Relaxed surfaces of PtGa2 (Fm-3m)

Miller indices refer to the conventional cell with roughly a = 5.9 Å. A slab's termination, or an adsorbate's site, needn't be the most stable one. Unless it was free, the lattice is the bulk crystal's, which may come from another functional.

A (111) slab (10 Ga and 5 Pt atoms), relaxed in r2SCAN+rVV10:
15
Lattice="4.1814 0 0 -2.0907 3.6212 0 0 0 29.5833" pbc="T T F"
Ga 2.091 1.207 7.257
Pt 0 0 7.973
Ga 0 2.414 8.805
Ga 0 0 10.519
Pt 0 2.414 11.365
Ga 2.091 1.207 12.237
Ga 0 2.414 13.931
Pt 2.091 1.207 14.792
Ga 0 0 15.652
Ga 2.091 1.207 17.346
Pt 0 0 18.218
Ga 0 2.414 19.064
Ga 0 0 20.778
Pt 0 2.414 21.61
Ga 2.091 1.207 22.326

A (221) slab (22 Ga and 11 Pt atoms), relaxed in r2SCAN+rVV10:
33
Lattice="4.1814 0 0 0 12.5441 0 0 0 25.0611" pbc="T T F"
Ga 2.091 1.101 7.425
Pt 0 12.282 7.723
Ga 2.091 10.862 8.051
Ga 0 4.736 8.345
Pt 2.091 3.354 8.622
Ga 0 1.954 9.012
Ga 2.091 8.293 9.11
Pt 0 6.932 9.59
Ga 2.091 5.545 10.027
Ga 0 11.769 10.152
Pt 2.091 10.404 10.636
Ga 2.091 2.79 11.075
Ga 0 9.001 11.065
Pt 0 1.418 11.503
Ga 2.091 0.011 11.987
Ga 0 6.271 12.046
Pt 2.091 4.878 12.531
Ga 0 3.486 13.015
Ga 2.091 9.746 13.074
Pt 0 8.338 13.558
Ga 0 0.755 13.996
Ga 2.091 6.966 13.986
Pt 2.091 11.897 14.425
Ga 0 10.532 14.909
Ga 2.091 4.212 15.034
Pt 0 2.825 15.471
Ga 2.091 1.463 15.951
Ga 0 7.802 16.049
Pt 2.091 6.403 16.439
Ga 0 5.021 16.716
Ga 2.091 11.439 17.01
Pt 0 10.018 17.338
Ga 2.091 8.656 17.637

A (331) slab (20 Ga and 10 Pt atoms), relaxed in r2SCAN+rVV10:
30
Lattice="4.1814 0 0 2.0907 9.1131 0 0 0 27.1078" pbc="T T F"
Ga 2.101 1.253 7.342
Pt 2.102 8.983 7.559
Ga 4.194 7.535 7.732
Ga 4.193 4.759 8.453
Pt 2.105 3.341 8.775
Ga 4.196 1.907 9.126
Ga 2.1 8.116 9.883
Pt 4.195 6.693 10.192
Ga 2.105 5.235 10.493
Ga 2.096 2.406 11.153
Pt 4.189 0.976 11.5
Ga 4.191 8.641 11.853
Ga 4.18 5.745 12.557
Pt 2.091 4.294 12.88
Ga 4.185 2.862 13.224
Ga 4.178 0.015 13.883
Pt 4.181 7.697 14.228
Ga 2.092 6.246 14.551
Ga 2.081 3.35 15.255
Pt 4.174 1.902 15.608
Ga 2.086 0.471 15.955
Ga 4.167 6.756 16.615
Pt 2.078 5.298 16.915
Ga 4.172 3.875 17.225
Ga 4.167 0.971 17.982
Pt 4.167 8.65 18.333
Ga 2.079 7.231 18.655
Ga 2.078 4.456 19.376
Pt 4.17 3.008 19.549
Ga 2.08 1.625 19.766

A (531) slab (22 Ga and 11 Pt atoms), relaxed in r2SCAN+rVV10:
33
Lattice="7.2423 0 0 -1.2071 7.141 0 0 0 24.7151" pbc="T T F"
Pt 6.004 3.346 7.635
Ga 0.99 2.233 7.676
Ga 4.784 5.521 7.824
Ga 3.576 2.846 8.022
Pt 2.392 5.07 8.466
Ga 2.555 0.237 8.571
Ga -0.013 4.926 9.134
Pt 0.044 0.104 9.17
Ga 5.98 2.178 9.787
Ga 3.639 6.665 10.071
Pt 3.59 1.72 10.404
Ga 2.423 3.971 10.708
Ga 1.164 1.431 11.095
Pt -0.03 3.742 11.409
Ga 6.01 5.979 11.498
Ga 4.796 3.282 12.066
Pt 3.621 5.509 12.358
Ga 3.653 0.595 12.649
Ga 1.232 5.039 13.217
Pt 1.237 0.134 13.306
Ga 0.043 2.446 13.62
Ga 4.819 7.046 14.007
Pt 4.859 2.157 14.311
Ga 3.604 4.352 14.644
Ga 2.469 1.699 14.928
Pt 1.164 3.773 15.545
Ga 0.013 6.092 15.581
Ga 5.894 3.639 16.144
Pt 4.85 5.948 16.249
Ga 4.873 1.031 16.693
Ga 2.458 5.496 16.891
Ga 0.217 1.643 17.039
Pt 2.445 0.531 17.08

A (110) slab (14 Ga and 7 Pt atoms), relaxed in r2SCAN+rVV10:
21
Lattice="4.1814 0 0 0 5.9133 0 0 0 26.7641" pbc="T T F"
Ga 2.091 1.431 7.128
Ga 2.091 4.483 7.128
Pt 0 0 7.189
Ga 0 1.483 9.215
Pt 2.091 2.957 9.184
Ga 0 4.43 9.215
Pt 0 0 11.288
Ga 2.091 1.481 11.294
Ga 2.091 4.432 11.294
Ga 0 1.482 13.382
Pt 2.091 2.957 13.382
Ga 0 4.432 13.382
Pt 0 0 15.476
Ga 2.091 1.481 15.47
Ga 2.091 4.432 15.47
Ga 0 1.483 17.549
Ga 0 4.43 17.549
Pt 2.091 2.957 17.58
Pt 0 0 19.575
Ga 2.091 1.431 19.636
Ga 2.091 4.483 19.636

A (211) slab (40 Ga and 20 Pt atoms), relaxed in r2SCAN+rVV10:
60
Lattice="8.3627 0 0 0 10.2422 0 0 0 26.2905" pbc="T T F"
Ga 2.091 0.81 7.344
Pt 2.091 3.243 7.29
Ga 6.272 0.934 7.391
Ga 4.287 2.589 8.237
Ga 8.257 2.589 8.237
Pt 4.203 10.226 8.382
Pt 8.341 10.226 8.382
Ga 0.002 7.699 8.453
Ga 4.18 7.699 8.453
Ga 6.272 4.242 9.302
Ga 2.091 4.311 9.489
Pt 6.272 6.75 9.51
Pt 2.091 6.82 9.568
Ga 6.272 9.331 9.636
Ga 2.091 9.371 9.617
Pt 4.203 3.36 10.655
Pt 8.341 3.36 10.655
Ga 4.187 5.916 10.745
Ga 8.357 5.916 10.745
Ga 4.194 0.807 10.772
Ga 8.35 0.807 10.772
Ga 6.272 2.513 11.883
Ga 2.091 2.556 11.87
Ga 6.272 7.649 11.908
Ga 2.091 7.689 11.948
Pt 2.091 0.003 12.019
Pt 6.272 10.194 12.053
Ga 0.013 4.259 13.068
Ga 4.169 4.259 13.068
Pt 4.183 6.828 13.145
Pt 8.361 6.828 13.145
Ga 0.013 9.397 13.223
Ga 4.169 9.397 13.223
Pt 6.272 3.462 14.237
Pt 2.091 3.411 14.272
Ga 2.091 5.967 14.343
Ga 2.091 0.858 14.421
Ga 6.272 0.901 14.407
Ga 6.272 6.007 14.383
Ga 4.194 2.607 15.519
Ga 8.35 2.607 15.519
Ga 4.187 7.74 15.545
Ga 8.357 7.74 15.545
Pt 4.203 0.054 15.635
Pt 8.341 0.054 15.635
Ga 2.091 4.285 16.673
Ga 6.272 4.326 16.654
Pt 2.091 6.836 16.722
Pt 6.272 6.906 16.78
Ga 2.091 9.345 16.802
Ga 6.272 9.415 16.989
Ga 0.002 5.957 17.838
Ga 4.18 5.957 17.838
Pt 4.203 3.43 17.909
Pt 8.341 3.43 17.909
Ga 4.287 0.825 18.054
Ga 8.257 0.825 18.054
Ga 6.272 2.48 18.899
Ga 2.091 2.604 18.946
Pt 2.091 0.172 19
